Relaxed structures from a DFT study of the etch step (*Si)2(*SiH)SiH + H2O(g) → (*Si)2(*SiH)Si(OH) + H2(g) (H2O replacing H) on Si(100)-(2×1), with one H on each dimer atom

They can include metastable forms and reference structures, such as a clean host or a free molecule. Learned potentials proposed many of the starting structures, and made any amorphous part.

A slab (H26OSi56), relaxed in r2SCAN+rVV10 with the first 32 atoms held:
83
Lattice="10.8715 0 0 0 10.8715 0 0 0 25" pbc="T T F"
H 0.806 0.806 6.005
H 6.239 0.804 6
H 1.912 1.912 6.005
H 7.35 1.914 6
H 3.524 3.524 6.005
H 8.957 3.522 6
H 4.63 4.63 6.005
H 10.068 4.632 6
H 0.804 6.239 6
H 6.242 6.242 6.005
H 7.348 7.348 6.005
H 1.914 7.35 6
H 3.522 8.957 6
H 8.959 8.959 6.005
H 4.632 10.068 6
H 10.066 10.066 6.005
Si 0 0 6.928
Si 5.436 0 6.928
Si 2.718 2.718 6.928
Si 8.154 2.718 6.928
Si 0 5.436 6.928
Si 5.436 5.436 6.928
Si 2.718 8.154 6.928
Si 8.154 8.154 6.928
Si 4.077 1.359 8.287
Si 9.513 1.359 8.287
Si 1.359 4.077 8.287
Si 6.795 4.077 8.287
Si 4.077 6.795 8.287
Si 9.513 6.795 8.287
Si 1.359 9.513 8.287
Si 6.795 9.513 8.287
Si 8.13 0.023 9.643
Si 5.459 2.695 9.643
Si 10.849 2.741 9.643
Si 8.176 5.413 9.643
Si 2.695 5.459 9.644
Si 0.024 8.131 9.644
Si 5.412 8.177 9.643
Si 2.741 10.847 9.643
Si 1.358 1.357 10.917
Si 4.078 4.078 10.918
Si 6.793 6.794 10.917
Si 9.514 9.514 10.917
Si 6.792 1.357 11.083
Si 9.514 4.078 11.081
Si 1.364 6.8 11.084
Si 4.073 9.509 11.085
Si 2.719 2.716 12.23
Si 5.432 5.44 12.236
Si 8.152 8.155 12.23
Si 0.003 10.868 12.236
Si 8.154 2.718 12.479
Si 0.004 5.439 12.479
Si 2.719 8.154 12.497
Si 5.432 10.867 12.484
Si 9.588 1.286 13.718
Si 3.996 1.43 13.724
Si 1.433 3.999 13.718
Si 6.722 4.153 13.718
Si 4.157 6.724 13.738
Si 9.435 6.868 13.718
Si 6.866 9.432 13.724
Si 1.288 9.593 13.736
Si 0.503 2.215 14.939
Si 4.939 3.213 14.937
Si 3.237 4.911 14.927
Si 7.651 5.939 14.939
Si 10.347 8.673 14.926
Si 8.649 10.375 14.937
Si 2.206 0.515 14.954
Si 5.951 7.642 14.955
H 0.121 2.602 16.33
H 5.31 2.843 16.335
H 2.861 5.26 16.336
H 8.038 5.556 16.33
H 10.698 8.298 16.335
H 8.28 10.746 16.335
H 2.575 0.162 16.354
H 5.6 8.012 16.355
O 2.771 8.204 16.447
H 2.909 7.276 16.667
H 1.842 8.361 16.651

A slab (H26OSi56), relaxed in r2SCAN+rVV10 with the first 32 atoms held:
83
Lattice="10.8715 0 0 0 10.8715 0 0 0 25" pbc="T T F"
H 0.806 0.806 6.005
H 6.239 0.804 6
H 1.912 1.912 6.005
H 7.35 1.914 6
H 3.524 3.524 6.005
H 8.957 3.522 6
H 4.63 4.63 6.005
H 10.068 4.632 6
H 0.804 6.239 6
H 6.242 6.242 6.005
H 7.348 7.348 6.005
H 1.914 7.35 6
H 3.522 8.957 6
H 8.959 8.959 6.005
H 4.632 10.068 6
H 10.066 10.066 6.005
Si 0 0 6.928
Si 5.436 0 6.928
Si 2.718 2.718 6.928
Si 8.154 2.718 6.928
Si 0 5.436 6.928
Si 5.436 5.436 6.928
Si 2.718 8.154 6.928
Si 8.154 8.154 6.928
Si 4.077 1.359 8.287
Si 9.513 1.359 8.287
Si 1.359 4.077 8.287
Si 6.795 4.077 8.287
Si 4.077 6.795 8.287
Si 9.513 6.795 8.287
Si 1.359 9.513 8.287
Si 6.795 9.513 8.287
Si 8.129 0.023 9.643
Si 5.458 2.694 9.642
Si 10.849 2.742 9.645
Si 8.178 5.413 9.643
Si 2.695 5.458 9.643
Si 0.024 8.128 9.642
Si 5.413 8.179 9.644
Si 2.74 10.85 9.645
Si 1.361 1.361 10.921
Si 4.076 4.076 10.92
Si 6.795 6.794 10.914
Si 9.511 9.511 10.913
Si 6.792 1.359 11.084
Si 9.514 4.076 11.084
Si 1.359 6.793 11.083
Si 4.077 9.515 11.085
Si 2.719 2.721 12.244
Si 5.437 5.436 12.229
Si 8.153 8.152 12.23
Si 10.869 10.87 12.226
Si 5.433 0.004 12.49
Si 8.149 2.72 12.481
Si 0.003 5.434 12.489
Si 2.72 8.151 12.481
Si 9.582 1.278 13.714
Si 4.007 1.443 13.742
Si 1.442 4.007 13.742
Si 6.712 4.151 13.721
Si 4.151 6.714 13.721
Si 9.435 6.869 13.724
Si 6.871 9.434 13.724
Si 1.278 9.583 13.716
Si 2.202 0.502 14.933
Si 0.498 2.204 14.933
Si 7.643 5.94 14.939
Si 5.942 7.643 14.94
Si 10.362 8.662 14.941
Si 8.658 10.364 14.941
Si 4.935 3.233 14.969
Si 3.234 4.937 14.966
H 2.562 0.093 16.328
H 0.085 2.564 16.327
H 5.362 2.854 16.344
H 2.853 5.364 16.342
H 8.019 5.562 16.335
H 5.566 8.02 16.335
H 10.744 8.292 16.337
H 8.281 10.745 16.335
O 2.787 2.803 17.527
H 2.778 1.847 17.635
H 1.865 3.058 17.631

A slab (H26OSi56), relaxed in r2SCAN+rVV10 with the first 32 atoms held:
83
Lattice="10.8715 0 0 0 10.8715 0 0 0 25" pbc="T T F"
H 0.806 0.806 6.005
H 6.239 0.804 6
H 1.912 1.912 6.005
H 7.35 1.914 6
H 3.524 3.524 6.005
H 8.957 3.522 6
H 4.63 4.63 6.005
H 10.068 4.632 6
H 0.804 6.239 6
H 6.242 6.242 6.005
H 7.348 7.348 6.005
H 1.914 7.35 6
H 3.522 8.957 6
H 8.959 8.959 6.005
H 4.632 10.068 6
H 10.066 10.066 6.005
Si 0 0 6.928
Si 5.436 0 6.928
Si 2.718 2.718 6.928
Si 8.154 2.718 6.928
Si 0 5.436 6.928
Si 5.436 5.436 6.928
Si 2.718 8.154 6.928
Si 8.154 8.154 6.928
Si 4.077 1.359 8.287
Si 9.513 1.359 8.287
Si 1.359 4.077 8.287
Si 6.795 4.077 8.287
Si 4.077 6.795 8.287
Si 9.513 6.795 8.287
Si 1.359 9.513 8.287
Si 6.795 9.513 8.287
Si 8.131 0.022 9.643
Si 5.459 2.695 9.643
Si 10.848 2.743 9.643
Si 8.177 5.413 9.643
Si 2.693 5.459 9.643
Si 0.023 8.13 9.643
Si 5.414 8.176 9.644
Si 2.741 10.848 9.642
Si 1.359 1.36 10.915
Si 4.075 4.077 10.915
Si 6.799 6.798 10.919
Si 9.51 9.508 10.919
Si 6.796 1.359 11.082
Si 9.516 4.082 11.085
Si 1.354 6.791 11.085
Si 4.076 9.511 11.082
Si 0 -0.001 12.227
Si 2.717 2.718 12.233
Si 5.435 5.437 12.227
Si 8.164 8.144 12.244
Si 8.155 2.723 12.48
Si 10.867 5.44 12.498
Si 2.712 8.153 12.481
Si 5.439 10.869 12.48
Si 9.586 1.281 13.716
Si 4.003 1.432 13.718
Si 1.432 4 13.728
Si 6.721 4.159 13.719
Si 4.154 6.723 13.718
Si 6.873 9.435 13.721
Si 1.275 9.585 13.721
Si 9.441 6.87 13.757
Si 2.219 0.494 14.935
Si 0.516 2.193 14.929
Si 4.939 3.217 14.936
Si 3.241 4.919 14.925
Si 5.939 7.65 14.941
Si 8.659 10.369 14.94
Si 7.637 5.946 14.952
Si 10.363 8.67 14.96
H 2.591 0.123 16.333
H 0.14 2.547 16.335
H 5.313 2.848 16.334
H 2.881 5.297 16.332
H 5.554 8.031 16.333
H 8.276 10.76 16.33
O 10.78 5.516 16.447
H 7.97 5.557 16.353
H 10.751 8.337 16.359
H 0.854 5.415 16.602
H 10.411 4.655 16.668

A slab (H26OSi56), relaxed in r2SCAN+rVV10 with the first 32 atoms held:
83
Lattice="10.8715 0 0 0 10.8715 0 0 0 25" pbc="T T F"
H 0.806 0.806 6.005
H 6.239 0.804 6
H 1.912 1.912 6.005
H 7.35 1.914 6
H 3.524 3.524 6.005
H 8.957 3.522 6
H 4.63 4.63 6.005
H 10.068 4.632 6
H 0.804 6.239 6
H 6.242 6.242 6.005
H 7.348 7.348 6.005
H 1.914 7.35 6
H 3.522 8.957 6
H 8.959 8.959 6.005
H 4.632 10.068 6
H 10.066 10.066 6.005
Si 0 0 6.928
Si 5.436 0 6.928
Si 2.718 2.718 6.928
Si 8.154 2.718 6.928
Si 0 5.436 6.928
Si 5.436 5.436 6.928
Si 2.718 8.154 6.928
Si 8.154 8.154 6.928
Si 4.077 1.359 8.287
Si 9.513 1.359 8.287
Si 1.359 4.077 8.287
Si 6.795 4.077 8.287
Si 4.077 6.795 8.287
Si 9.513 6.795 8.287
Si 1.359 9.513 8.287
Si 6.795 9.513 8.287
Si 8.13 0.025 9.642
Si 5.459 2.696 9.643
Si 10.847 2.741 9.643
Si 8.175 5.412 9.644
Si 2.697 5.459 9.643
Si 0.025 8.13 9.642
Si 5.412 8.175 9.644
Si 2.741 10.847 9.643
Si 1.359 1.359 10.915
Si 4.078 4.078 10.92
Si 6.792 6.791 10.92
Si 9.514 9.515 10.912
Si 6.795 1.362 11.084
Si 9.51 4.076 11.085
Si 1.362 6.795 11.083
Si 4.077 9.51 11.085
Si 0 0 12.23
Si 2.717 2.717 12.23
Si 5.434 5.435 12.244
Si 8.156 8.155 12.224
Si 5.433 0.003 12.48
Si 8.15 2.72 12.49
Si 0.004 5.433 12.48
Si 2.721 8.15 12.49
Si 9.591 1.283 13.724
Si 4.002 1.44 13.722
Si 1.441 4.002 13.722
Si 6.711 4.149 13.742
Si 4.148 6.71 13.742
Si 9.443 6.875 13.712
Si 6.875 9.442 13.713
Si 1.284 9.591 13.723
Si 2.213 0.509 14.941
Si 0.509 2.214 14.94
Si 7.655 5.952 14.931
Si 5.951 7.654 14.931
Si 10.365 8.662 14.938
Si 8.662 10.364 14.939
Si 4.919 3.22 14.965
Si 3.217 4.922 14.968
H 2.593 0.125 16.334
H 0.124 2.593 16.333
H 5.302 2.793 16.341
H 2.789 5.301 16.343
H 8.067 5.592 16.325
H 5.593 8.065 16.326
H 10.74 8.28 16.333
H 8.279 10.737 16.334
O 5.368 5.363 17.516
H 6.281 5.071 17.603
H 5.414 6.318 17.629

A slab (H24OSi56), relaxed in r2SCAN+rVV10 with the first 32 atoms held:
81
Lattice="10.8715 0 0 0 10.8715 0 0 0 25" pbc="T T F"
H 0.806 0.806 6.005
H 6.239 0.804 6
H 1.912 1.912 6.005
H 7.35 1.914 6
H 3.524 3.524 6.005
H 8.957 3.522 6
H 4.63 4.63 6.005
H 10.068 4.632 6
H 0.804 6.239 6
H 6.242 6.242 6.005
H 7.348 7.348 6.005
H 1.914 7.35 6
H 3.522 8.957 6
H 8.959 8.959 6.005
H 4.632 10.068 6
H 10.066 10.066 6.005
Si 0 0 6.928
Si 5.436 0 6.928
Si 2.718 2.718 6.928
Si 8.154 2.718 6.928
Si 0 5.436 6.928
Si 5.436 5.436 6.928
Si 2.718 8.154 6.928
Si 8.154 8.154 6.928
Si 4.077 1.359 8.287
Si 9.513 1.359 8.287
Si 1.359 4.077 8.287
Si 6.795 4.077 8.287
Si 4.077 6.795 8.287
Si 9.513 6.795 8.287
Si 1.359 9.513 8.287
Si 6.795 9.513 8.287
Si 8.131 0.023 9.643
Si 5.46 2.693 9.643
Si 10.848 2.742 9.643
Si 8.174 5.413 9.643
Si 2.695 5.459 9.643
Si 0.024 8.13 9.643
Si 5.412 8.176 9.643
Si 2.741 10.85 9.643
Si 1.36 1.362 10.919
Si 4.078 4.076 10.915
Si 6.791 6.793 10.92
Si 9.513 9.512 10.917
Si 6.796 1.358 11.085
Si 9.51 4.077 11.081
Si 1.359 6.794 11.084
Si 4.077 9.513 11.082
Si 0.002 0 12.233
Si 2.726 2.718 12.235
Si 5.434 5.43 12.238
Si 8.155 8.152 12.232
Si 8.156 2.717 12.485
Si 10.868 5.435 12.481
Si 2.718 8.155 12.483
Si 5.438 10.867 12.484
Si 9.59 1.28 13.725
Si 4.008 1.432 13.725
Si 1.438 4.006 13.719
Si 6.72 4.148 13.728
Si 4.152 6.723 13.726
Si 9.436 6.87 13.725
Si 6.873 9.432 13.725
Si 1.283 9.587 13.725
Si 2.216 0.505 14.94
Si 0.514 2.209 14.934
Si 4.927 3.224 14.941
Si 7.647 5.941 14.944
Si 5.944 7.645 14.947
Si 10.367 8.658 14.945
Si 8.663 10.361 14.944
Si 3.221 4.944 14.951
H 2.589 0.133 16.338
H 0.143 2.588 16.332
H 5.295 2.852 16.341
H 8.027 5.564 16.338
H 5.569 8.026 16.34
H 10.744 8.281 16.339
H 8.286 10.74 16.338
O 2.828 5.476 16.474
H 2.403 4.846 17.062

A slab (H24OSi56), relaxed in r2SCAN+rVV10 with the first 32 atoms held:
81
Lattice="10.8715 0 0 0 10.8715 0 0 0 25" pbc="T T F"
H 0.806 0.806 6.005
H 6.239 0.804 6
H 1.912 1.912 6.005
H 7.35 1.914 6
H 3.524 3.524 6.005
H 8.957 3.522 6
H 4.63 4.63 6.005
H 10.068 4.632 6
H 0.804 6.239 6
H 6.242 6.242 6.005
H 7.348 7.348 6.005
H 1.914 7.35 6
H 3.522 8.957 6
H 8.959 8.959 6.005
H 4.632 10.068 6
H 10.066 10.066 6.005
Si 0 0 6.928
Si 5.436 0 6.928
Si 2.718 2.718 6.928
Si 8.154 2.718 6.928
Si 0 5.436 6.928
Si 5.436 5.436 6.928
Si 2.718 8.154 6.928
Si 8.154 8.154 6.928
Si 4.077 1.359 8.287
Si 9.513 1.359 8.287
Si 1.359 4.077 8.287
Si 6.795 4.077 8.287
Si 4.077 6.795 8.287
Si 9.513 6.795 8.287
Si 1.359 9.513 8.287
Si 6.795 9.513 8.287
Si 8.131 0.023 9.643
Si 5.46 2.693 9.643
Si 10.849 2.742 9.644
Si 8.175 5.413 9.643
Si 2.694 5.459 9.643
Si 0.023 8.13 9.643
Si 5.412 8.177 9.643
Si 2.74 10.852 9.643
Si 1.36 1.363 10.921
Si 4.077 4.075 10.915
Si 6.791 6.794 10.919
Si 9.512 9.512 10.917
Si 6.796 1.357 11.085
Si 9.512 4.077 11.082
Si 1.358 6.794 11.084
Si 4.076 9.515 11.081
Si 0.001 -0.001 12.232
Si 2.723 2.72 12.239
Si 5.436 5.427 12.234
Si 8.153 8.152 12.232
Si 8.158 2.715 12.484
Si 10.87 5.435 12.484
Si 2.718 8.157 12.479
Si 5.435 10.869 12.485
Si 9.592 1.28 13.725
Si 4.005 1.434 13.729
Si 1.431 4.002 13.728
Si 6.721 4.144 13.725
Si 4.147 6.716 13.716
Si 9.436 6.871 13.724
Si 6.872 9.436 13.725
Si 1.283 9.589 13.724
Si 2.212 0.507 14.944
Si 0.508 2.209 14.948
Si 4.929 3.227 14.943
Si 7.647 5.937 14.94
Si 5.943 7.638 14.932
Si 10.366 8.658 14.945
Si 8.663 10.362 14.945
Si 3.21 4.937 14.953
H 2.589 0.126 16.338
H 0.127 2.583 16.341
H 5.299 2.86 16.343
H 8.017 5.566 16.339
H 5.561 8.008 16.331
H 10.743 8.28 16.339
H 8.286 10.739 16.339
O 2.692 5.335 16.479
H 3.273 5.89 17.006

A slab (H24OSi56), relaxed in r2SCAN+rVV10 with the first 32 atoms held:
81
Lattice="10.8715 0 0 0 10.8715 0 0 0 25" pbc="T T F"
H 0.806 0.806 6.005
H 6.239 0.804 6
H 1.912 1.912 6.005
H 7.35 1.914 6
H 3.524 3.524 6.005
H 8.957 3.522 6
H 4.63 4.63 6.005
H 10.068 4.632 6
H 0.804 6.239 6
H 6.242 6.242 6.005
H 7.348 7.348 6.005
H 1.914 7.35 6
H 3.522 8.957 6
H 8.959 8.959 6.005
H 4.632 10.068 6
H 10.066 10.066 6.005
Si 0 0 6.928
Si 5.436 0 6.928
Si 2.718 2.718 6.928
Si 8.154 2.718 6.928
Si 0 5.436 6.928
Si 5.436 5.436 6.928
Si 2.718 8.154 6.928
Si 8.154 8.154 6.928
Si 4.077 1.359 8.287
Si 9.513 1.359 8.287
Si 1.359 4.077 8.287
Si 6.795 4.077 8.287
Si 4.077 6.795 8.287
Si 9.513 6.795 8.287
Si 1.359 9.513 8.287
Si 6.795 9.513 8.287
Si 8.131 0.023 9.643
Si 5.46 2.693 9.643
Si 10.848 2.742 9.643
Si 8.175 5.413 9.643
Si 2.695 5.459 9.643
Si 0.023 8.13 9.643
Si 5.412 8.177 9.643
Si 2.74 10.851 9.643
Si 1.36 1.363 10.92
Si 4.077 4.075 10.915
Si 6.792 6.793 10.919
Si 9.513 9.512 10.917
Si 6.796 1.357 11.085
Si 9.512 4.077 11.082
Si 1.359 6.795 11.084
Si 4.077 9.515 11.081
Si 0.002 -0.001 12.232
Si 2.724 2.719 12.238
Si 5.436 5.427 12.235
Si 8.154 8.152 12.233
Si 8.158 2.715 12.484
Si 10.87 5.435 12.483
Si 2.719 8.157 12.481
Si 5.436 10.869 12.485
Si 9.593 1.28 13.725
Si 4.006 1.433 13.729
Si 1.431 4.001 13.726
Si 6.722 4.146 13.725
Si 4.148 6.716 13.719
Si 9.438 6.871 13.725
Si 6.874 9.435 13.725
Si 1.284 9.589 13.725
Si 2.213 0.507 14.944
Si 0.509 2.209 14.948
Si 4.93 3.226 14.941
Si 7.648 5.938 14.94
Si 5.945 7.639 14.934
Si 10.368 8.658 14.945
Si 8.665 10.362 14.943
Si 3.21 4.932 14.951
H 2.589 0.127 16.339
H 0.127 2.584 16.34
H 5.303 2.858 16.342
H 8.02 5.565 16.338
H 5.566 8.011 16.332
H 10.746 8.281 16.339
H 8.286 10.74 16.337
O 2.68 5.325 16.475
H 3.311 5.745 17.064
